Relaxed point defects in NdPdGa (Pnma)

Each is one defect in a periodic cell, named by the atoms that it adds and removes. Nearby atoms may have rearranged, and its site needn't be the most stable one. Unless it was free, the lattice is the bulk crystal's, which may come from another functional.

One interstitial H atom (Ga8HNd8Pd8), relaxed in r2SCAN with the lattice free:
25
Lattice="7.208 4.5076 -0.1433 -14.416 0 0.2866 -7.3614 -9.0152 7.9012" pbc="T T T"
Ga 2.367 3.375 0.551
Pd 5.12 3.375 0.638
Ga -4.774 3.375 0.723
H -0.368 3.375 0.659
Pd -2.125 3.375 0.769
Nd 0.106 1.181 1.509
Nd -7.102 1.062 1.653
Nd 3.709 1.13 2.291
Nd -3.499 1.113 2.434
Pd -5.732 -1.132 3.289
Ga -1.306 -1.132 3.27
Pd -12.972 -1.132 3.372
Ga -8.563 -1.132 3.523
Ga -6.064 -3.376 4.58
Ga -13.272 -3.396 4.724
Pd -1.616 -3.384 4.672
Pd -8.824 -3.388 4.815
Nd -11.071 -5.64 5.645
Nd -18.316 -5.64 5.772
Nd -7.447 -5.64 6.294
Nd -14.651 -5.64 6.549
Pd -12.474 -7.896 7.259
Ga -9.727 -7.917 7.344
Pd -19.682 -7.892 7.402
Ga -16.935 -7.87 7.488
